Relaxed structures from a DFT study of Ru on Al's site in ScAl7N8 (Cm)

They can include metastable forms and reference structures, such as a clean host or a free molecule. Learned potentials proposed many of the starting structures, and made any amorphous part.

A periodic cell (Al27N32RuSc4, charge -1), relaxed in r2SCAN:
64
Lattice="-5.0116 6.3218 5.4805 5.0116 6.3218 -5.4805 -5.0257 6.3218 -5.484" pbc="T T T"
Al -0.002 11.066 -8.197
N -0.64 9.494 -7.438
Al -2.51 9.473 -7.329
Al -2.441 12.642 -7.278
N -0.54 12.642 -7.283
Sc -0.022 9.33 -5.474
Al -4.993 9.422 -5.463
N 2.051 9.443 -5.477
N -3.03 9.451 -5.464
N -2.951 12.642 -5.458
N -3.031 15.832 -5.464
Al -4.994 15.862 -5.462
Sc -5.034 12.642 -5.343
Al -2.441 11.058 -4.554
Al -2.441 14.226 -4.553
N -5.596 7.917 -4.504
Al -2.45 7.898 -4.471
Al 2.52 7.857 -4.549
N -5.627 10.875 -4.537
N -0.564 11.114 -4.536
N -5.627 14.408 -4.537
N -5.596 17.368 -4.505
N -0.632 7.826 -4.265
Al -4.959 10.979 -2.805
N -3.056 11.027 -2.753
Al 0.007 11.064 -2.763
Al -4.96 14.306 -2.805
N -3.056 14.257 -2.753
N -3.11 4.74 -2.684
N 1.961 4.763 -2.693
Al -5.013 7.895 -2.716
N -3.109 7.901 -2.684
N 1.962 7.878 -2.693
Al 0.06 4.775 -2.61
Al 0.061 7.865 -2.61
N -5.59 12.642 -2.273
N -5.65 9.468 -1.957
Al -7.443 12.642 -1.963
N -0.626 12.642 -1.952
N -0.526 3.136 -1.799
Al -2.44 3.157 -1.81
Al -2.492 6.32 -1.798
N -0.603 6.32 -1.786
Al -7.521 9.489 -1.848
Al -2.439 9.484 -1.81
N -0.525 9.504 -1.799
Al -2.539 12.642 -1.836
Ru -5.356 12.641 -0.237
Sc -9.907 12.643 -0.057
N -7.763 12.642 -0.056
Al -4.974 6.32 0.028
N -3.025 6.321 0.047
N -2.961 9.519 0.003
Sc -5.033 9.631 0.007
N -3.055 12.642 -0.026
Al -2.48 4.685 0.931
N -5.576 7.848 0.945
Al -2.48 7.956 0.931
Al -2.491 11.105 0.932
Al -7.462 11.064 1.009
N -5.644 11.135 1.215
N -3.104 4.732 2.737
Al -5.004 7.898 2.717
N -3.104 7.908 2.738

A periodic cell (Al27N32RuSc4, charge -1, atomic moments summing to 1.7 μB), relaxed in r2SCAN:
64
Lattice="-5.0116 6.3218 5.4805 5.0116 6.3218 -5.4805 -5.0257 6.3218 -5.484" pbc="T T T"
Al -0.003 11.06 -8.206
N -0.648 9.487 -7.448
Al -2.518 9.472 -7.328
Al -2.446 12.642 -7.286
N -0.54 12.642 -7.287
Al -5 9.433 -5.461
Sc -0.007 9.419 -5.491
N -3.047 9.468 -5.47
N 2.067 9.459 -5.475
N -2.964 12.642 -5.467
N -3.047 15.816 -5.47
Al -4.999 15.851 -5.46
Sc -5.042 12.642 -5.409
N -5.596 7.925 -4.506
Al -2.453 7.929 -4.483
Al 2.525 7.871 -4.547
N -5.617 10.902 -4.54
Al -2.456 11.067 -4.548
N -0.579 11.146 -4.517
Al -2.456 14.217 -4.547
N -5.617 14.381 -4.54
N -5.596 17.359 -4.506
N -0.634 7.957 -4.303
Al -4.97 11 -2.795
Al -4.97 14.284 -2.795
N -3.11 4.733 -2.692
N 1.956 4.76 -2.7
Al -5.014 7.902 -2.726
N -3.11 7.907 -2.692
N 1.956 7.882 -2.7
N -3.063 11.031 -2.743
Al 0.006 11.073 -2.75
N -3.063 14.253 -2.743
Al 0.057 4.746 -2.643
Al 0.057 7.894 -2.643
N -5.583 12.642 -2.226
N -5.659 9.476 -1.968
N -0.614 6.32 -1.865
Al -7.42 12.642 -1.929
N -0.63 12.642 -1.927
N -0.526 3.13 -1.792
Al -2.436 3.155 -1.813
Al -2.502 6.32 -1.819
Al -7.529 9.491 -1.847
Al -2.435 9.485 -1.813
N -0.525 9.51 -1.792
Al -2.543 12.642 -1.824
Ru -5.295 12.642 -0.12
Al -4.975 6.32 0.028
N -3.022 6.32 0.035
Sc -5.018 9.543 -0.01
N -2.944 9.503 0.005
Sc -9.897 12.642 -0.04
N -7.753 12.642 -0.021
N -3.041 12.642 -0.001
Al -2.468 4.699 0.939
Al -2.468 7.941 0.939
Al -2.487 11.092 0.934
N -5.59 7.816 0.964
Al -7.464 11.033 0.997
N -5.646 11.005 1.178
N -3.102 4.743 2.746
Al -5.006 7.888 2.731
N -3.102 7.897 2.746

A periodic cell (Al27N32RuSc4, charge -1, atomic moments summing to 3.5 μB), relaxed in r2SCAN:
64
Lattice="-5.0116 6.3218 5.4805 5.0116 6.3218 -5.4805 -5.0257 6.3218 -5.484" pbc="T T T"
Al 0.019 11.04 -8.183
N -0.648 9.474 -7.415
Al -2.524 9.476 -7.327
Al -2.454 12.643 -7.311
N -0.546 12.642 -7.303
Al -2.524 15.808 -7.327
Ru 0.157 6.32 -5.46
Sc -0.02 9.413 -5.473
Al -4.986 9.474 -5.458
N -3.053 9.489 -5.48
N 2.065 9.466 -5.476
N -2.949 12.642 -5.485
Al -4.985 15.81 -5.458
N -3.052 15.796 -5.48
Sc -5.024 12.642 -5.446
Al -2.461 11.064 -4.554
Al -2.461 14.22 -4.554
Al -2.555 7.879 -4.527
Al 2.598 7.925 -4.531
N -5.558 8.019 -4.459
N -5.619 10.947 -4.525
N -0.582 11.136 -4.527
N -5.619 14.337 -4.525
N -5.557 17.265 -4.459
N -0.717 7.895 -4.357
Al -5.002 11.035 -2.764
Al 0.036 11.066 -2.767
Al -5.002 14.25 -2.764
N -3.101 4.726 -2.685
Al 0.019 4.748 -2.683
N 1.933 4.754 -2.728
Al -4.993 7.923 -2.703
N -3.102 7.914 -2.685
Al 0.018 7.892 -2.685
N 1.932 7.887 -2.728
N -3.079 11.045 -2.744
N -3.078 14.239 -2.743
N -5.618 12.643 -2.051
N -0.585 12.642 -2.021
N -0.623 6.321 -1.889
N -5.659 9.489 -1.935
Al -2.455 12.642 -1.896
N -0.53 3.132 -1.803
Al -2.442 3.152 -1.82
Al -2.51 6.32 -1.825
Al -2.442 9.488 -1.82
N -0.529 9.508 -1.802
Al -7.49 12.642 -1.843
Al -4.989 6.32 0.02
N -3.039 6.32 0.025
Sc -5.031 9.549 0.007
N -2.946 9.496 0.004
N -8.041 12.642 -0.017
N -2.648 12.641 -0.014
Sc -0.124 12.642 -0.021
Al -2.47 4.718 0.935
Al -2.47 7.922 0.936
N -5.594 7.826 0.954
Al -2.413 11.036 0.951
Al -7.565 11.084 0.953
N -5.726 11.067 1.125
N -3.084 4.736 2.739
Al -4.975 7.896 2.714
N -3.084 7.904 2.739

A periodic cell (Al27N32RuSc4, charge +1), relaxed in r2SCAN:
64
Lattice="-5.0116 6.3218 5.4805 5.0116 6.3218 -5.4805 -5.0257 6.3218 -5.484" pbc="T T T"
Al 0.002 11.059 -8.218
N -0.629 9.479 -7.424
Al -2.514 9.477 -7.33
Al -2.435 12.646 -7.3
N -0.529 12.645 -7.3
N 1.905 6.323 -5.469
Al -5.009 9.47 -5.469
N -3.052 9.488 -5.476
Sc 0.029 9.521 -5.499
N 2.083 9.482 -5.483
N -2.97 12.644 -5.487
Al -5.01 15.82 -5.469
N -3.053 15.801 -5.475
Al 2.537 7.889 -4.555
Al -2.469 11.087 -4.55
Al -2.469 14.202 -4.55
N -5.594 7.949 -4.522
Al -2.503 7.955 -4.502
N -5.607 10.954 -4.51
N -0.586 11.162 -4.502
N -5.607 14.335 -4.51
N -5.597 17.34 -4.521
N -0.617 7.893 -4.429
Al -4.948 11.004 -2.78
Al -4.948 14.285 -2.781
N -3.099 4.729 -2.718
Al 0.082 4.754 -2.678
N 1.965 4.757 -2.721
Al -5.009 7.909 -2.738
N -3.099 7.916 -2.716
Al 0.082 7.894 -2.682
N 1.965 7.89 -2.723
N -3.061 11.042 -2.737
Al 0.009 11.084 -2.737
N -3.061 14.247 -2.737
N -0.619 6.325 -1.951
N -5.56 12.645 -1.988
N -5.642 9.488 -1.944
Al -7.463 12.644 -1.913
N -0.632 12.644 -1.899
Al -2.433 3.162 -1.827
N -0.522 3.162 -1.83
Al -2.511 6.322 -1.842
Al -7.526 9.491 -1.849
Al -2.434 9.483 -1.827
N -0.523 9.483 -1.831
Al -2.539 12.645 -1.823
Al -4.973 6.323 0.02
N -3.021 6.323 0.015
Sc -0.018 6.323 0.003
Sc -4.986 9.449 -0.018
N -2.931 9.485 -0.003
Sc -9.898 12.644 -0.024
N -7.742 12.646 -0.007
Ru -5.326 12.639 -0.004
Al -2.46 4.725 0.941
Al -2.46 7.921 0.942
Al -2.478 11.077 0.927
N -5.598 7.805 0.979
Al -7.516 11.013 0.977
N -5.628 11.072 1.056
N -3.093 4.752 2.749
Al -5.003 7.882 2.745
N -3.093 7.893 2.751

A periodic cell (Al27N32RuSc4, charge +1, atomic moments summing to 1.8 μB), relaxed in r2SCAN:
64
Lattice="-5.0116 6.3218 5.4805 5.0116 6.3218 -5.4805 -5.0257 6.3218 -5.484" pbc="T T T"
Al 0 11.064 -8.21
N -0.628 9.484 -7.419
Al -2.511 9.477 -7.331
Al -2.433 12.645 -7.294
N -0.53 12.645 -7.295
Al -5.001 9.45 -5.471
N -3.034 9.468 -5.47
Sc -0.006 9.461 -5.475
N 2.054 9.466 -5.488
N -2.962 12.645 -5.48
Al -5 15.839 -5.47
N -3.034 15.821 -5.47
Sc -5.038 12.645 -5.435
Al -2.461 11.079 -4.556
Al -2.461 14.21 -4.556
N -5.604 7.936 -4.519
Al -2.484 7.926 -4.493
Al 2.529 7.895 -4.549
N -5.618 10.923 -4.526
N -0.579 11.15 -4.509
N -5.618 14.366 -4.526
N -5.604 17.354 -4.518
N -0.614 7.825 -4.355
Al -4.951 10.978 -2.807
Al -4.951 14.311 -2.806
N -3.102 4.736 -2.713
N 1.964 4.759 -2.714
Al -5.011 7.903 -2.73
N -3.102 7.91 -2.713
N 1.964 7.886 -2.714
N -3.062 11.04 -2.746
Al 0.012 11.077 -2.744
N -3.063 14.249 -2.746
Al 0.075 4.766 -2.641
Al 0.075 7.879 -2.641
N -5.547 12.645 -2.07
N -0.616 6.323 -1.884
N -5.639 9.484 -1.939
Al -7.472 12.644 -1.94
Al -2.525 12.645 -1.856
N -0.627 12.645 -1.912
Al -2.44 3.164 -1.825
N -0.524 3.154 -1.822
Al -2.507 6.323 -1.826
Al -7.522 9.49 -1.85
Al -2.439 9.482 -1.825
N -0.524 9.491 -1.822
Ru -5.264 12.645 -0.109
Al -4.97 6.322 0.02
N -3.021 6.323 0.025
Sc -5.017 9.506 0.006
N -2.957 9.501 -0.007
Sc -9.898 12.645 -0.033
N -7.743 12.644 -0.043
N -3.12 12.645 -0.018
Al -2.473 4.71 0.927
Al -2.473 7.936 0.927
Al -2.482 11.073 0.931
N -5.59 7.817 0.971
Al -7.496 11.041 0.987
N -5.626 11.143 1.125
N -3.088 4.747 2.741
Al -4.999 7.89 2.737
N -3.088 7.898 2.741

A periodic cell (Al27N32RuSc4, charge +3, atomic moments summing to 1.7 μB), relaxed in r2SCAN:
64
Lattice="-5.0116 6.3218 5.4805 5.0116 6.3218 -5.4805 -5.0257 6.3218 -5.484" pbc="T T T"
Al 0.012 11.067 -8.214
N -0.631 9.496 -7.415
Al -2.516 9.473 -7.323
Al -2.429 12.642 -7.293
N -0.524 12.642 -7.299
Ru -0.121 6.319 -5.477
N 1.837 6.32 -5.467
Al -5.002 9.474 -5.465
N -3.032 9.476 -5.467
Sc -0.002 9.538 -5.496
N 2.054 9.479 -5.486
N -2.979 12.642 -5.489
Al -5.002 15.811 -5.465
N -3.032 15.808 -5.467
Al -2.473 11.088 -4.552
Al -2.473 14.196 -4.552
N -0.583 7.794 -4.459
Al -2.547 7.923 -4.515
N -5.606 7.956 -4.517
Al 2.559 7.962 -4.511
N -5.617 10.955 -4.497
N -0.59 11.161 -4.491
N -5.617 14.329 -4.497
N -5.606 17.329 -4.517
Al -4.95 10.958 -2.785
Al -4.95 14.327 -2.784
N -3.083 4.728 -2.727
N 1.953 4.753 -2.722
Al -4.999 7.895 -2.734
N -3.083 7.913 -2.727
N 1.952 7.888 -2.722
N -3.075 11.043 -2.733
Al 0.014 11.081 -2.733
N -3.075 14.241 -2.732
Al 0.08 4.754 -2.636
Al 0.08 7.886 -2.636
N -0.626 6.32 -1.951
N -5.642 9.467 -1.935
Al -7.515 12.642 -1.884
N -5.545 12.642 -1.877
Al -2.515 12.642 -1.903
N -0.643 12.642 -1.897
Al -2.439 3.162 -1.828
N -0.523 3.162 -1.831
Al -2.518 6.32 -1.835
Al -7.527 9.49 -1.843
Al -2.438 9.479 -1.828
N -0.523 9.478 -1.831
Al -4.975 6.32 0.024
N -3.025 6.32 0.015
Sc -0.024 6.32 0.011
Sc -5.013 9.424 -0.016
N -2.958 9.483 -0.006
Sc -9.938 12.642 -0.018
N -7.808 12.642 -0.008
Al -2.474 4.73 0.94
Al -2.474 7.91 0.94
N -5.602 7.801 0.989
Al -7.559 11.039 0.966
Al -2.453 11 0.969
N -5.595 11.167 1.022
Al -4.997 7.881 2.748
N -3.081 4.754 2.757
N -3.081 7.887 2.757

A periodic cell (Al27N32RuSc4, charge -3, atomic moments summing to 1.7 μB), relaxed in r2SCAN:
64
Lattice="-5.0116 6.3218 5.4805 5.0116 6.3218 -5.4805 -5.0257 6.3218 -5.484" pbc="T T T"
Al 0.005 11.024 -8.17
N -0.663 9.461 -7.404
Al -2.536 9.466 -7.315
Al -2.458 12.643 -7.315
N -0.557 12.642 -7.307
Al -2.535 15.818 -7.315
Sc 0.028 9.275 -5.479
Al -5.008 9.489 -5.454
N -3.086 9.487 -5.486
N 2.123 9.499 -5.479
N -2.924 12.642 -5.481
Al -5.007 15.795 -5.454
N -3.085 15.797 -5.486
Ru 0.517 6.322 -5.443
Sc -5 12.642 -5.434
Al -2.438 11.039 -4.569
N -0.561 11.095 -4.568
Al -2.438 14.245 -4.569
Al -2.587 7.858 -4.535
Al 2.583 7.933 -4.53
N -5.61 10.968 -4.502
N -5.61 14.316 -4.501
N -0.79 7.863 -4.364
N -5.555 8.046 -4.441
N -5.554 17.238 -4.441
N -3.069 11.025 -2.769
Al 0.018 11.059 -2.792
N -3.068 14.26 -2.769
N -3.125 4.733 -2.671
N 1.93 4.746 -2.71
Al -0.001 4.778 -2.735
Al -5.007 7.938 -2.69
N -3.125 7.907 -2.67
Al -0.002 7.862 -2.736
N 1.929 7.896 -2.71
Al -5.005 11.076 -2.712
Al -5.004 14.208 -2.71
N -0.609 12.642 -2.074
N -5.697 12.642 -2.038
N -0.628 6.32 -1.867
N -5.674 9.502 -1.924
Al -2.518 12.642 -1.877
N -0.53 3.145 -1.815
Al -2.435 3.164 -1.828
Al -2.515 6.32 -1.819
Al -2.435 9.477 -1.828
N -0.53 9.495 -1.814
Al -7.523 12.641 -1.82
Al -4.996 6.32 0.019
N -3.042 6.321 0.031
N -2.89 9.465 0.002
Sc -4.986 9.684 0.002
N -8.119 12.642 -0.021
N -2.417 12.641 0
Sc -0.214 12.642 -0.033
Al -2.461 4.732 0.947
N -5.573 7.866 0.914
Al -2.461 7.91 0.948
Al -7.597 11.105 0.945
Al -2.426 11.029 0.953
N -5.799 11.099 1.116
N -3.107 4.73 2.736
Al -4.993 7.903 2.69
N -3.106 7.91 2.737

A periodic cell (Al27N32RuSc4, charge -2, atomic moments summing to 2.5 μB), relaxed in r2SCAN:
64
Lattice="-5.0116 6.3218 5.4805 5.0116 6.3218 -5.4805 -5.0257 6.3218 -5.484" pbc="T T T"
Al 0.012 11.033 -8.173
N -0.658 9.469 -7.411
Al -2.53 9.475 -7.323
Al -2.457 12.642 -7.311
N -0.554 12.642 -7.302
Al -2.529 15.81 -7.323
Sc -0.004 9.33 -5.47
Al -4.994 9.475 -5.455
N -3.067 9.484 -5.481
N 2.089 9.475 -5.476
N -2.933 12.642 -5.477
Al -4.994 15.809 -5.455
N -3.067 15.8 -5.481
Sc -5.009 12.642 -5.432
Al -2.448 11.047 -4.562
Al -2.447 14.237 -4.561
Al -2.561 7.861 -4.525
Al 2.589 7.924 -4.532
N -5.616 10.952 -4.519
N -0.572 11.112 -4.545
N -5.616 14.332 -4.519
N -5.557 8.03 -4.446
N -5.556 17.254 -4.446
N -0.749 7.872 -4.346
N -3.077 11.042 -2.751
Al 0.033 11.058 -2.781
N -3.077 14.242 -2.751
N -3.114 4.728 -2.672
Al 0.002 4.764 -2.702
N 1.926 4.755 -2.723
Al -5 7.929 -2.693
N -3.114 7.912 -2.672
Al 0.002 7.875 -2.702
N 1.926 7.886 -2.723
Al -5.009 11.046 -2.748
Al -5.01 14.239 -2.748
N -5.651 12.642 -2.059
N -0.582 12.642 -2.053
N -0.626 6.32 -1.864
N -5.669 9.494 -1.93
Al -2.458 12.642 -1.898
N -0.531 3.136 -1.805
Al -2.441 3.155 -1.82
Al -2.513 6.32 -1.817
Al -2.44 9.485 -1.82
N -0.53 9.504 -1.805
Al -7.506 12.642 -1.833
Al -4.995 6.32 0.022
N -3.043 6.32 0.031
N -2.922 9.487 0.004
Sc -5.015 9.632 0.011
N -8.083 12.642 -0.022
Ru -4.693 12.643 -0.041
N -2.518 12.642 -0.016
Sc -0.177 12.642 -0.026
Al -2.469 4.72 0.938
N -5.583 7.85 0.935
Al -2.469 7.92 0.938
Al -2.422 11.038 0.949
Al -7.573 11.101 0.956
N -5.761 11.09 1.133
N -3.091 4.732 2.736
Al -4.978 7.904 2.7
N -3.091 7.908 2.736

A periodic cell (Al27N32RuSc4, atomic moments summing to 0.9 μB), relaxed in r2SCAN:
64
Lattice="-5.0116 6.3218 5.4805 5.0116 6.3218 -5.4805 -5.0257 6.3218 -5.484" pbc="T T T"
Al 0 11.061 -8.209
N -0.631 9.478 -7.43
Al -2.511 9.474 -7.331
Al -2.438 12.645 -7.294
N -0.534 12.645 -7.293
Al -4.999 9.445 -5.47
N -3.039 9.472 -5.471
Sc 0.001 9.45 -5.48
N 2.063 9.464 -5.483
N -2.962 12.644 -5.477
Al -4.999 15.844 -5.47
N -3.039 15.817 -5.471
Sc -5.039 12.645 -5.427
Al 2.528 7.877 -4.553
Al -2.46 11.076 -4.552
Al -2.459 14.213 -4.552
N -5.597 7.935 -4.513
Al -2.471 7.928 -4.488
N -5.616 10.916 -4.536
N -0.579 11.148 -4.515
N -5.616 14.373 -4.536
N -5.597 17.354 -4.513
N -0.622 7.879 -4.344
Al -4.956 11 -2.808
Al -4.956 14.289 -2.807
N -3.105 4.735 -2.703
Al 0.068 4.762 -2.652
N 1.963 4.76 -2.709
Al -5.011 7.907 -2.729
N -3.105 7.911 -2.702
Al 0.068 7.883 -2.652
N 1.963 7.886 -2.709
N -3.06 11.037 -2.746
Al 0.01 11.078 -2.747
N -3.061 14.252 -2.746
N -5.571 12.645 -2.143
N -0.614 6.323 -1.878
Al -7.522 9.493 -1.85
N -5.642 9.489 -1.949
Al -7.445 12.644 -1.941
N -0.626 12.645 -1.922
N -0.524 3.149 -1.816
Al -2.437 3.16 -1.821
Al -2.504 6.323 -1.825
Al -2.436 9.486 -1.821
N -0.523 9.497 -1.816
Al -2.534 12.645 -1.834
Ru -5.311 12.645 -0.108
Al -4.971 6.323 0.022
N -3.021 6.323 0.028
Sc -5.011 9.517 0.001
N -2.949 9.503 -0.003
Sc -9.898 12.644 -0.037
N -7.747 12.645 -0.035
N -3.073 12.645 -0.013
Al -2.469 4.707 0.933
Al -2.469 7.939 0.933
Al -2.484 11.09 0.928
N -5.59 7.819 0.965
Al -7.483 11.039 0.992
N -5.633 11.088 1.136
N -3.097 4.743 2.74
Al -5.002 7.89 2.733
N -3.097 7.902 2.741

A periodic cell (Al27N32RuSc4, atomic moments summing to 2.6 μB), relaxed in r2SCAN:
64
Lattice="-5.0116 6.3218 5.4805 5.0116 6.3218 -5.4805 -5.0257 6.3218 -5.484" pbc="T T T"
Al -0.003 11.061 -8.205
N -0.644 9.484 -7.433
Al -2.519 9.474 -7.326
Al -2.444 12.642 -7.289
N -0.538 12.642 -7.288
Al -5.004 9.441 -5.46
Sc -0.007 9.447 -5.481
N -3.047 9.468 -5.468
N 2.062 9.463 -5.479
N -2.967 12.642 -5.473
Al -5.003 15.843 -5.46
N -3.046 15.816 -5.468
Sc -5.042 12.642 -5.429
N -5.603 7.926 -4.51
Al -2.461 7.934 -4.486
Al 2.528 7.889 -4.543
N -5.619 10.916 -4.53
Al -2.463 11.072 -4.55
N -0.584 11.151 -4.506
Al -2.463 14.212 -4.549
N -5.619 14.368 -4.53
N -5.602 17.358 -4.51
N -0.624 7.919 -4.326
Al -4.968 10.989 -2.795
Al -4.968 14.295 -2.795
N -3.108 4.731 -2.702
N 1.956 4.757 -2.707
Al -5.015 7.901 -2.725
N -3.108 7.909 -2.702
N 1.956 7.884 -2.707
N -3.067 11.036 -2.74
Al 0.007 11.072 -2.742
N -3.067 14.248 -2.74
Al 0.06 4.747 -2.644
Al 0.06 7.892 -2.643
N -5.566 12.642 -2.137
N -5.655 9.478 -1.953
N -0.617 6.32 -1.881
Al -7.451 12.642 -1.936
N -0.627 12.642 -1.909
N -0.527 3.137 -1.798
Al -2.439 3.158 -1.817
Al -2.507 6.32 -1.825
Al -7.53 9.489 -1.846
Al -2.438 9.483 -1.817
N -0.526 9.503 -1.797
Al -2.526 12.642 -1.846
Ru -5.227 12.642 -0.118
Al -4.977 6.32 0.028
N -3.025 6.32 0.028
Sc -5.019 9.515 0
N -2.95 9.5 0.001
Sc -9.888 12.642 -0.029
N -7.733 12.642 -0.03
N -3.081 12.642 -0.007
Al -2.472 4.705 0.933
Al -2.472 7.935 0.933
Al -2.484 11.074 0.937
N -5.596 7.811 0.975
Al -7.472 11.028 0.994
N -5.636 11.043 1.155
N -3.096 4.745 2.744
Al -5.005 7.89 2.738
N -3.097 7.895 2.744

A periodic cell (Al27N32RuSc4, charge +2, atomic moments summing to 0.9 μB), relaxed in r2SCAN:
64
Lattice="-5.0116 6.3218 5.4805 5.0116 6.3218 -5.4805 -5.0257 6.3218 -5.484" pbc="T T T"
Al -0.003 11.064 -8.218
N -0.634 9.488 -7.416
Al -2.52 9.478 -7.328
Al -2.438 12.644 -7.3
N -0.533 12.644 -7.3
N 1.86 6.322 -5.473
Al -5.011 9.468 -5.471
N -3.048 9.481 -5.472
Sc 0.002 9.515 -5.489
N 2.057 9.48 -5.487
N -2.977 12.644 -5.489
Al -5.011 15.819 -5.471
N -3.048 15.807 -5.473
Al -2.476 11.088 -4.553
Al -2.476 14.201 -4.553
N -5.611 7.949 -4.523
Al -2.525 7.939 -4.51
Al 2.533 7.916 -4.544
N -5.618 10.952 -4.508
N -0.592 11.16 -4.499
N -5.617 14.336 -4.507
N -5.611 17.338 -4.523
N -0.615 7.822 -4.43
Al -4.952 10.97 -2.791
Al -4.952 14.318 -2.79
N -3.102 4.73 -2.726
Al 0.08 4.757 -2.66
N 1.957 4.755 -2.724
Al -5.015 7.901 -2.737
N -3.102 7.914 -2.726
Al 0.08 7.886 -2.66
N 1.957 7.889 -2.724
N -3.072 11.044 -2.736
Al 0.007 11.081 -2.737
N -3.072 14.244 -2.736
N -0.628 6.322 -1.948
N -5.645 9.478 -1.935
Al -7.5 12.644 -1.911
N -5.547 12.644 -1.941
Al -2.529 12.644 -1.858
N -0.639 12.644 -1.899
Al -2.444 3.166 -1.829
N -0.53 3.163 -1.834
Al -2.521 6.322 -1.843
Al -7.531 9.488 -1.848
Al -2.443 9.478 -1.829
N -0.529 9.48 -1.834
Al -4.976 6.322 0.019
N -3.025 6.322 0.012
Sc -0.024 6.322 0.006
Sc -5.009 9.45 -0.008
N -2.954 9.485 -0.007
Sc -9.917 12.644 -0.022
N -7.766 12.645 -0.023
Ru -5.239 12.644 -0.04
Al -2.474 4.726 0.934
Al -2.474 7.918 0.934
Al -2.479 11.049 0.937
N -5.603 7.805 0.981
Al -7.537 11.028 0.97
N -5.627 11.143 1.05
N -3.089 4.752 2.749
Al -5.005 7.884 2.744
N -3.089 7.892 2.749

A periodic cell (Al27N32RuSc4, charge +5), relaxed in r2SCAN:
64
Lattice="-5.0116 6.3218 5.4805 5.0116 6.3218 -5.4805 -5.0257 6.3218 -5.484" pbc="T T T"
Al 0.029 11.082 -8.208
N -0.629 9.513 -7.417
Al -2.513 9.47 -7.324
Al -2.418 12.652 -7.304
N -0.514 12.654 -7.306
N -2.886 6.331 -5.484
Ru -0.003 6.325 -5.482
N 1.818 6.328 -5.465
Al -4.985 9.492 -5.479
N -3.008 9.485 -5.474
Sc -0.031 9.542 -5.494
N 2.037 9.493 -5.492
N -2.979 12.652 -5.506
Al -4.985 15.814 -5.481
N -3.009 15.82 -5.472
Al -2.469 11.1 -4.57
Al -2.469 14.204 -4.571
N -0.559 7.721 -4.48
Al -2.607 7.915 -4.532
N -5.589 7.993 -4.51
Al 2.606 8.061 -4.47
N -5.616 10.966 -4.507
N -0.585 11.174 -4.498
N -5.616 14.341 -4.508
N -5.588 17.312 -4.51
Al -4.944 10.941 -2.804
Al -4.942 14.368 -2.807
N -3.067 4.732 -2.734
N 1.95 4.76 -2.727
Al -4.982 7.903 -2.729
N -3.066 7.93 -2.735
N 1.952 7.901 -2.728
N -3.077 11.052 -2.745
Al 0.029 11.09 -2.744
N -3.077 14.254 -2.744
Al 0.085 4.751 -2.617
Al 0.086 7.909 -2.619
N -0.636 6.331 -1.989
Al -2.476 12.653 -2.004
Al -2.53 6.331 -1.85
N -5.642 9.47 -1.937
Al -7.56 12.652 -1.857
N -0.635 12.652 -1.925
Al -2.434 3.171 -1.832
N -0.516 3.165 -1.837
Al -7.525 9.513 -1.842
Al -2.435 9.491 -1.832
N -0.517 9.494 -1.84
N -5.533 12.65 -1.788
Al -4.967 6.329 0.013
N -3.015 6.332 -0.002
Sc -0.026 6.332 -0.001
Sc -5.043 9.441 -0.015
N -2.975 9.489 -0.012
Sc -10 12.652 -0.025
Al -2.476 4.756 0.934
Al -2.476 7.906 0.935
Al -7.616 11.069 0.95
N -5.596 7.808 0.982
Al -2.406 10.921 1.011
N -5.572 11.256 1.004
Al -4.983 7.892 2.737
N -3.065 4.768 2.752
N -3.065 7.893 2.753

A periodic cell (Al27N32RuSc4, charge +4, atomic moments summing to 0.8 μB), relaxed in r2SCAN:
64
Lattice="-5.0116 6.3218 5.4805 5.0116 6.3218 -5.4805 -5.0257 6.3218 -5.484" pbc="T T T"
Al 0.014 11.067 -8.207
N -0.628 9.498 -7.406
Al -2.512 9.468 -7.32
Al -2.423 12.642 -7.299
N -0.52 12.642 -7.301
Ru -0.046 6.321 -5.48
N 1.831 6.32 -5.46
Al -4.994 9.477 -5.468
N -3.023 9.475 -5.468
Sc -0.024 9.52 -5.483
N 2.037 9.483 -5.486
N -2.979 12.642 -5.497
Al -4.994 15.807 -5.467
N -3.023 15.809 -5.468
Al -2.473 11.087 -4.562
Al -2.473 14.197 -4.562
Al -2.577 7.912 -4.524
N -5.602 7.967 -4.512
Al 2.578 8.006 -4.493
N -5.616 10.958 -4.5
N -0.587 11.161 -4.493
N -5.616 14.326 -4.5
N -5.602 17.317 -4.512
N -0.589 7.729 -4.446
Al -4.95 10.939 -2.792
Al -4.95 14.345 -2.792
N -3.082 4.724 -2.732
N 1.952 4.75 -2.722
Al -4.997 7.895 -2.727
N -3.081 7.917 -2.732
N 1.952 7.89 -2.722
N -3.077 11.042 -2.735
Al 0.022 11.079 -2.735
N -3.077 14.241 -2.735
Al 0.085 4.744 -2.624
Al 0.086 7.897 -2.624
N -0.638 6.32 -1.977
Al -2.492 12.642 -1.957
N -5.639 9.464 -1.925
Al -7.537 12.642 -1.872
N -0.639 12.642 -1.911
Al -2.443 3.165 -1.825
N -0.524 3.159 -1.831
Al -2.535 6.32 -1.846
Al -7.523 9.495 -1.839
Al -2.442 9.475 -1.825
N -0.524 9.482 -1.83
N -5.521 12.642 -1.826
Al -4.971 6.32 0.019
N -3.017 6.32 0.007
Sc -0.027 6.32 0.005
Sc -5.035 9.442 -0.002
N -2.975 9.48 -0.006
Sc -9.968 12.642 -0.018
N -7.854 12.642 -0.01
Al -2.476 4.736 0.937
Al -2.476 7.904 0.937
N -5.598 7.802 0.988
Al -2.433 10.956 0.987
Al -7.589 11.05 0.957
N -5.601 11.233 1.034
Al -4.99 7.884 2.746
N -3.07 4.755 2.758
N -3.07 7.885 2.757
